Relaxed point defects in LaGeSbO6 (P312)

Each is one defect in a periodic cell, named by the atoms that it adds and removes. Nearby atoms may have rearranged, and its site needn't be the most stable one. Unless it was free, the lattice is the bulk crystal's, which may come from another functional.

One interstitial H atom (Ge8HLa8O48Sb8, charge +1), loosely relaxed in r2SCAN:
73
Lattice="5.1269 8.8801 0 -5.1269 8.8801 0 0 0 10.4924" pbc="T T T"
O 0.992 1.723 1.493
O 3.499 6.073 1.525
O 1.037 7.21 1.525
O -4.095 7.287 1.516
O 3.246 8.8 1.537
O -1.864 8.855 1.549
O 0.954 10.538 1.525
O -1.524 11.735 1.534
O 0.743 13.275 1.515
O -1.541 2.802 1.588
O 0.552 4.397 1.633
O -1.639 6.104 1.61
Ge 0.038 2.882 2.62
Ge -2.544 7.447 2.636
Ge 2.596 7.362 2.621
Sb 2.591 10.315 2.632
Sb -2.511 10.397 2.621
Ge 0.066 11.843 2.576
Sb 0.052 14.81 2.559
Sb 0.016 5.979 2.667
O -0.859 1.63 3.698
O 1.586 2.85 3.704
O 1.664 6.077 3.727
O -3.469 6.188 3.711
O 4.143 7.186 3.699
O -0.97 7.293 3.733
O 1.939 8.79 3.708
O -3.188 8.884 3.704
O -0.887 10.625 3.713
O 1.607 11.639 3.708
O -0.483 13.285 3.718
O -0.634 4.401 3.925
H -0.124 4.349 4.784
La 0.005 8.954 5.258
La -2.328 13.328 5.256
La 2.229 13.341 5.307
La 0.005 17.677 5.252
O 0.636 4.397 6.621
O -1.602 2.861 6.743
O -1.679 6.073 6.746
O 0.975 7.292 6.749
O 0.877 1.639 6.754
O 3.465 6.182 6.794
O -1.945 8.79 6.768
O 3.189 8.877 6.771
O 0.896 10.633 6.777
O -1.594 11.627 6.786
O 0.457 13.281 6.803
O 0.982 16.047 6.789
Ge -0.007 2.963 7.781
Sb 0.004 5.919 7.777
Sb 2.542 10.41 7.849
Ge -2.577 7.349 7.857
Ge 2.531 7.451 7.855
Sb -2.602 10.311 7.853
Ge -0.067 11.829 7.931
Sb -0.064 14.814 7.95
O -0.947 1.737 8.933
O 1.545 2.795 8.898
O -0.582 4.396 8.888
O 1.63 6.135 8.902
O -1.015 7.193 8.927
O -3.241 8.786 8.941
O 1.885 8.877 8.934
O -3.503 6.075 8.967
O 4.089 7.293 8.981
O -0.959 10.527 8.966
O 1.531 11.729 8.956
O -0.741 13.27 8.999
La -0.004 0.048 10.468
La -2.467 4.432 10.47
La 2.452 4.431 10.485
La 0.003 8.844 10.464

One interstitial H atom (Ge8HLa8O48Sb8, charge -1), loosely relaxed in r2SCAN:
73
Lattice="5.1269 8.8801 0 -5.1269 8.8801 0 0 0 10.4924" pbc="T T T"
La 0.039 8.917 0.022
La 5.045 8.881 0.03
La -2.547 4.434 0.055
O -1.342 2.645 1.253
O -4.134 10.567 1.425
O 0.718 4.46 1.491
O -1.587 6.111 1.541
O 3.518 6.172 1.516
O -4.08 7.178 1.498
O -1.875 8.801 1.535
O 1.035 7.31 1.555
O 3.202 8.925 1.564
O -1.552 11.663 1.571
O 0.637 13.202 1.623
O 0.885 10.572 1.651
Ge 0.042 2.987 2.493
Sb 0.066 5.966 2.635
Ge -2.536 7.366 2.622
Ge 2.622 7.481 2.625
Sb -2.601 10.313 2.588
Sb 0.021 14.783 2.624
Sb 2.572 10.543 2.684
Ge -0.075 11.787 2.775
H 2.557 12.315 2.862
O 1.551 2.808 3.627
O -3.301 8.784 3.642
O -0.848 1.749 3.675
O -0.553 4.415 3.671
O -3.442 6.074 3.701
O 1.719 6.16 3.707
O -0.965 7.284 3.705
O 2.06 8.871 3.749
O -0.923 16.145 3.69
O -1.115 10.545 3.797
O -0.679 13.299 3.759
O 1.181 11.284 4.143
La 2.573 13.184 5.142
La 2.504 4.378 5.234
La 5.092 8.919 5.226
La 0.135 9.031 5.192
O 0.964 1.728 6.732
O -1.565 2.757 6.767
O 0.615 4.402 6.754
O -1.671 6.1 6.773
O 3.494 6.076 6.773
O 1.004 7.247 6.786
O -4.135 7.273 6.765
O -1.875 8.849 6.778
O 3.2 8.81 6.787
O -1.519 11.698 6.808
O 0.715 13.245 6.806
O 0.917 10.516 6.902
Ge 0.011 2.966 7.846
Ge -2.553 7.414 7.844
Sb 0.036 14.795 7.843
Sb -0.023 5.929 7.854
Ge 2.568 7.357 7.862
Sb 2.592 10.33 7.91
Sb -2.544 10.362 7.865
Ge 0.034 11.84 7.916
O -0.849 1.641 8.909
O 1.582 2.84 8.919
O -0.674 4.383 8.931
O -3.455 6.127 8.939
O 1.644 6.08 8.94
O 4.137 7.21 8.941
O -0.984 7.27 8.949
O -3.231 8.845 8.934
O 1.977 8.797 9.006
O -0.932 10.597 9.011
O 1.603 11.648 9.027
O -0.584 13.283 8.979
La -2.5 13.293 10.489

One interstitial H atom (Ge8HLa8O48Sb8, atomic moments summing to 0.9 μB), loosely relaxed in r2SCAN:
73
Lattice="5.1269 8.8801 0 -5.1269 8.8801 0 0 0 10.4924" pbc="T T T"
La -2.39 4.502 0.012
La 2.372 4.482 0.034
La 0.001 8.738 0.007
O 0.95 1.753 1.488
O -1.611 6.307 1.457
O 1.102 7.137 1.515
O -4.094 7.314 1.474
O 3.217 8.778 1.49
O -1.915 8.981 1.472
O 0.89 10.494 1.55
O 0.799 13.259 1.53
O -1.556 14.94 1.503
O 0.482 4.347 1.599
O 3.515 11.666 1.597
O -1.549 11.831 1.568
Sb 0.115 14.821 2.542
Ge -0.031 2.881 2.649
Ge 2.645 7.326 2.613
Ge -2.525 7.534 2.569
Sb 2.561 10.266 2.615
Sb -2.552 10.46 2.607
Ge 0.06 11.85 2.583
Sb 0.003 5.997 2.733
O -3.376 6.201 3.646
O -3.252 8.93 3.646
O 4.261 10.371 3.632
O 1.546 2.86 3.722
O 1.821 6.05 3.732
O -0.988 7.559 3.664
O 1.941 8.742 3.697
O -0.945 10.689 3.734
O 1.581 11.569 3.734
O -0.405 13.319 3.745
O -0.898 16.103 3.663
O -0.762 4.064 4.052
H -0.199 3.952 4.858
La 0.019 9.009 5.241
La -2.32 13.316 5.239
La 0.021 17.692 5.243
La 2.204 13.341 5.285
O 0.69 4.379 6.666
O -1.673 6.053 6.726
O 0.973 7.309 6.734
O 0.889 1.638 6.78
O -1.586 2.882 6.773
O 3.453 6.192 6.796
O -1.951 8.783 6.755
O 3.191 8.909 6.78
O 0.909 10.664 6.798
O -1.586 11.615 6.814
O 0.438 13.278 6.819
O 0.978 16.018 6.769
Ge 0.016 2.962 7.812
Sb 0.014 5.92 7.752
Ge -2.585 7.333 7.833
Ge 2.531 7.479 7.847
Sb -2.584 10.294 7.877
Sb 2.546 10.442 7.875
Ge -0.066 11.835 7.974
Sb -0.08 14.809 7.959
O 1.561 2.768 8.936
O -0.54 4.411 8.907
O 1.619 6.181 8.905
O -1.024 7.181 8.897
O -3.249 8.761 8.93
O 1.878 8.898 8.936
O -0.942 1.751 8.96
O 4.094 7.317 8.972
O -0.932 10.492 8.984
O 1.544 11.767 8.982
O -0.773 13.276 9.019
O 1.621 14.945 8.955
La 0.008 0.073 10.482
